Relaxed structures from a DFT study of a vacancy of N next to interstitial H in AlN (P63mc)

They can include metastable forms, forms that only their symmetry keeps from distorting, and reference structures, such as a clean host or a free molecule. Many lattices were held, and may come from another functional. Learned potentials proposed many of the starting structures, and made any amorphous part.

A supercell with the defect (36 Al, 1 H and 35 N atoms), relaxed in r2SCAN:
72
Lattice="-7.7678 -2.6908 -4.9789 7.7678 2.6908 -4.9789 4.6607 -8.0725 4.9789" pbc="T T T"
N 1.559 -0.901 -8.054
N -1.52 -0.924 -8.007
Al 0.022 -1.809 -7.444
N -1.562 -4.476 -5.569
N 1.556 -4.535 -5.552
N 4.662 -4.479 -5.58
N -3.104 -1.792 -5.557
N 3.097 -1.82 -5.567
N 4.65 0.819 -5.613
N 0.015 -1.805 -5.547
Al 4.66 -6.284 -5.036
Al -3.115 -3.589 -4.982
Al 0.001 -3.6 -4.966
Al 3.098 -3.609 -4.975
Al -1.544 -0.895 -4.979
Al 1.564 -0.891 -4.975
Al 4.651 -0.931 -4.983
Al 1.494 -6.341 -4.93
Al 6.134 1.772 -4.93
N -4.664 -6.285 -3.074
N -1.551 -6.274 -3.085
N 4.644 -6.292 -3.115
N 7.764 -6.28 -3.087
N -3.108 -3.6 -3.092
N -0.005 -3.574 -3.066
N 3.101 -3.583 -3.079
N 6.201 -3.587 -3.095
N -1.556 -0.882 -3.067
N 1.552 -0.893 -3.074
N 4.659 -0.898 -3.079
N 7.774 -0.908 -3.064
N 1.549 -6.239 -3.028
Al -3.102 -7.165 -2.497
Al 0.001 -7.17 -2.478
Al 3.098 -7.183 -2.484
Al 6.214 -7.178 -2.492
Al -4.659 -4.49 -2.488
Al -1.554 -4.482 -2.489
Al 1.548 -4.46 -2.467
Al 4.649 -4.489 -2.505
Al 7.753 -4.484 -2.507
Al -3.113 -1.808 -2.505
Al -0.008 -1.78 -2.476
Al 3.104 -1.792 -2.488
Al 6.21 -1.798 -2.488
Al 9.325 -1.81 -2.476
Al 4.668 0.893 -2.475
N -1.542 -9.867 -0.602
N 0.003 -7.175 -0.581
N 3.118 -7.172 -0.583
N 6.236 -7.168 -0.592
N -1.551 -4.492 -0.589
N 1.542 -4.469 -0.57
N 4.639 -4.481 -0.604
N 7.697 -4.457 -0.636
N -0.038 -1.765 -0.572
N 3.093 -1.791 -0.589
Al 0.004 -8.967 0.001
Al -1.552 -6.279 -0.004
Al 1.561 -6.273 -0.002
Al 4.68 -6.273 -0.015
Al 7.827 -6.246 -0.007
Al -0.014 -3.579 0.015
Al 3.097 -3.583 0.005
Al 6.185 -3.578 -0.011
Al 1.539 -0.891 0.005
H 9.62 -5.212 0.368
N 1.566 -6.29 1.91
N 4.69 -6.263 1.883
N 7.785 -6.272 1.903
Al 3.148 -7.153 2.476
Al 6.235 -7.172 2.477

A supercell with the defect (36 Al, 1 H and 35 N atoms), relaxed in HSE06:
72
Lattice="-7.7678 -2.6908 -4.9789 7.7678 2.6908 -4.9789 4.6607 -8.0725 4.9789" pbc="T T T"
N 1.56 -0.901 -8.054
N -1.518 -0.925 -8.006
Al 0.023 -1.81 -7.443
N -1.562 -4.476 -5.569
N 1.556 -4.536 -5.552
N 4.662 -4.48 -5.58
N -3.104 -1.792 -5.557
N 3.097 -1.82 -5.567
N 4.65 0.82 -5.612
N 0.015 -1.805 -5.547
Al 4.659 -6.284 -5.036
Al -3.115 -3.589 -4.982
Al 0.001 -3.6 -4.966
Al 3.098 -3.61 -4.975
Al -1.544 -0.895 -4.98
Al 1.564 -0.891 -4.975
Al 4.651 -0.931 -4.984
Al 1.49 -6.338 -4.927
Al 6.134 1.767 -4.928
N -4.664 -6.284 -3.074
N -1.551 -6.274 -3.085
N 4.643 -6.292 -3.116
N 7.764 -6.28 -3.087
N -3.107 -3.6 -3.092
N -0.005 -3.573 -3.066
N 3.101 -3.583 -3.079
N 6.201 -3.587 -3.095
N -1.556 -0.881 -3.068
N 1.552 -0.893 -3.074
N 4.659 -0.898 -3.079
N 7.774 -0.909 -3.064
N 1.549 -6.237 -3.027
Al -3.102 -7.165 -2.498
Al 0.001 -7.171 -2.479
Al 3.097 -7.184 -2.485
Al 6.214 -7.178 -2.493
Al -4.658 -4.49 -2.488
Al -1.554 -4.482 -2.489
Al 1.548 -4.458 -2.466
Al 4.649 -4.489 -2.506
Al 7.753 -4.484 -2.508
Al -3.113 -1.808 -2.506
Al -0.008 -1.779 -2.477
Al 3.105 -1.792 -2.489
Al 6.21 -1.798 -2.488
Al 9.325 -1.81 -2.476
Al 4.668 0.893 -2.476
N -1.542 -9.867 -0.602
N 0.003 -7.175 -0.581
N 3.117 -7.172 -0.584
N 6.235 -7.168 -0.592
N -1.55 -4.492 -0.589
N 1.542 -4.469 -0.57
N 4.638 -4.481 -0.604
N 7.698 -4.458 -0.636
N -0.038 -1.765 -0.572
N 3.093 -1.791 -0.589
Al 0.004 -8.967 0
Al -1.552 -6.279 -0.004
Al 1.561 -6.273 -0.003
Al 4.68 -6.273 -0.017
Al 7.826 -6.247 -0.007
Al -0.014 -3.579 0.015
Al 3.097 -3.583 0.005
Al 6.184 -3.578 -0.012
Al 1.539 -0.891 0.005
H 9.619 -5.212 0.382
N 1.566 -6.29 1.91
N 4.689 -6.263 1.882
N 7.784 -6.272 1.903
Al 3.149 -7.153 2.474
Al 6.234 -7.172 2.477

A supercell with the defect (36 Al, 1 H and 35 N atoms), relaxed in PBEsol:
72
Lattice="-7.7678 -2.6908 -4.9789 7.7678 2.6908 -4.9789 4.6607 -8.0725 4.9789" pbc="T T T"
N 1.561 -0.9 -8.053
N -1.516 -0.924 -8.007
Al 0.025 -1.81 -7.443
N -1.56 -4.476 -5.57
N 1.559 -4.536 -5.554
N 4.659 -4.484 -5.58
N -3.104 -1.791 -5.558
N 3.099 -1.819 -5.567
N 4.654 0.821 -5.616
N 0.017 -1.805 -5.545
Al 4.65 -6.29 -5.033
Al -3.114 -3.589 -4.985
Al 0.004 -3.602 -4.967
Al 3.098 -3.608 -4.976
Al -1.543 -0.895 -4.981
Al 1.566 -0.889 -4.975
Al 4.653 -0.929 -4.984
Al 1.504 -6.343 -4.935
Al 6.137 1.781 -4.936
N -4.663 -6.284 -3.074
N -1.551 -6.275 -3.086
N 4.643 -6.293 -3.114
N 7.763 -6.28 -3.088
N -3.107 -3.601 -3.094
N -0.005 -3.573 -3.067
N 3.102 -3.582 -3.079
N 6.2 -3.587 -3.096
N -1.557 -0.882 -3.068
N 1.553 -0.893 -3.074
N 4.66 -0.897 -3.08
N 7.774 -0.909 -3.064
N 1.551 -6.235 -3.028
Al -3.103 -7.166 -2.497
Al 0.002 -7.17 -2.481
Al 3.097 -7.184 -2.484
Al 6.214 -7.178 -2.491
Al -4.657 -4.489 -2.489
Al -1.554 -4.483 -2.49
Al 1.549 -4.456 -2.466
Al 4.649 -4.49 -2.506
Al 7.752 -4.484 -2.511
Al -3.114 -1.808 -2.51
Al -0.007 -1.78 -2.479
Al 3.106 -1.791 -2.49
Al 6.211 -1.798 -2.49
Al 9.326 -1.809 -2.478
Al 4.669 0.895 -2.478
N -1.548 -9.868 -0.601
N 0.003 -7.175 -0.582
N 3.118 -7.172 -0.584
N 6.239 -7.165 -0.589
N -1.55 -4.493 -0.59
N 1.541 -4.467 -0.569
N 4.64 -4.482 -0.603
N 7.701 -4.455 -0.639
N -0.038 -1.763 -0.574
N 3.094 -1.79 -0.59
Al 0.001 -8.967 -0.003
Al -1.553 -6.281 -0.007
Al 1.561 -6.273 -0.004
Al 4.68 -6.274 -0.013
Al 7.833 -6.243 -0.007
Al -0.015 -3.576 0.014
Al 3.098 -3.582 0.005
Al 6.186 -3.577 -0.012
Al 1.54 -0.892 0.005
H 9.586 -5.232 0.42
N 1.565 -6.29 1.909
N 4.684 -6.266 1.889
N 7.783 -6.272 1.905
Al 3.141 -7.157 2.482
Al 6.233 -7.173 2.478

A supercell with the defect (36 Al, 1 H and 35 N atoms), relaxed in RPBE:
72
Lattice="-7.7678 -2.6908 -4.9789 7.7678 2.6908 -4.9789 4.6607 -8.0725 4.9789" pbc="T T T"
N 1.56 -0.901 -8.053
N -1.516 -0.923 -8.009
Al 0.024 -1.81 -7.443
N -1.56 -4.476 -5.569
N 1.56 -4.537 -5.553
N 4.658 -4.486 -5.579
N -3.104 -1.791 -5.557
N 3.099 -1.819 -5.567
N 4.653 0.823 -5.614
N 0.015 -1.805 -5.544
Al 4.638 -6.297 -5.043
Al -3.114 -3.588 -4.985
Al 0.004 -3.603 -4.967
Al 3.099 -3.609 -4.975
Al -1.544 -0.893 -4.977
Al 1.565 -0.889 -4.976
Al 4.653 -0.929 -4.984
Al 1.51 -6.344 -4.939
Al 6.139 1.787 -4.939
N -4.663 -6.284 -3.075
N -1.551 -6.275 -3.085
N 4.639 -6.295 -3.12
N 7.761 -6.281 -3.088
N -3.107 -3.6 -3.093
N -0.005 -3.573 -3.066
N 3.102 -3.582 -3.078
N 6.2 -3.589 -3.095
N -1.557 -0.878 -3.062
N 1.553 -0.893 -3.075
N 4.66 -0.897 -3.079
N 7.775 -0.909 -3.064
N 1.552 -6.235 -3.03
Al -3.103 -7.166 -2.497
Al 0.003 -7.169 -2.482
Al 3.096 -7.185 -2.485
Al 6.21 -7.178 -2.494
Al -4.657 -4.489 -2.489
Al -1.554 -4.483 -2.49
Al 1.549 -4.457 -2.466
Al 4.648 -4.492 -2.508
Al 7.753 -4.484 -2.51
Al -3.114 -1.807 -2.508
Al -0.007 -1.779 -2.478
Al 3.106 -1.791 -2.49
Al 6.211 -1.799 -2.49
Al 9.327 -1.81 -2.477
Al 4.669 0.895 -2.479
N -1.549 -9.868 -0.602
N 0.004 -7.174 -0.582
N 3.118 -7.172 -0.584
N 6.236 -7.165 -0.591
N -1.55 -4.494 -0.589
N 1.541 -4.468 -0.567
N 4.64 -4.483 -0.604
N 7.703 -4.456 -0.637
N -0.038 -1.762 -0.573
N 3.094 -1.79 -0.589
Al 0 -8.967 -0.003
Al -1.554 -6.283 -0.006
Al 1.563 -6.274 0
Al 4.678 -6.275 -0.012
Al 7.829 -6.245 -0.009
Al -0.015 -3.576 0.015
Al 3.098 -3.582 0.004
Al 6.186 -3.578 -0.012
Al 1.539 -0.892 0.005
H 9.605 -5.22 0.398
N 1.568 -6.292 1.915
N 4.684 -6.266 1.89
N 7.783 -6.272 1.903
Al 3.145 -7.155 2.501
Al 6.233 -7.173 2.477
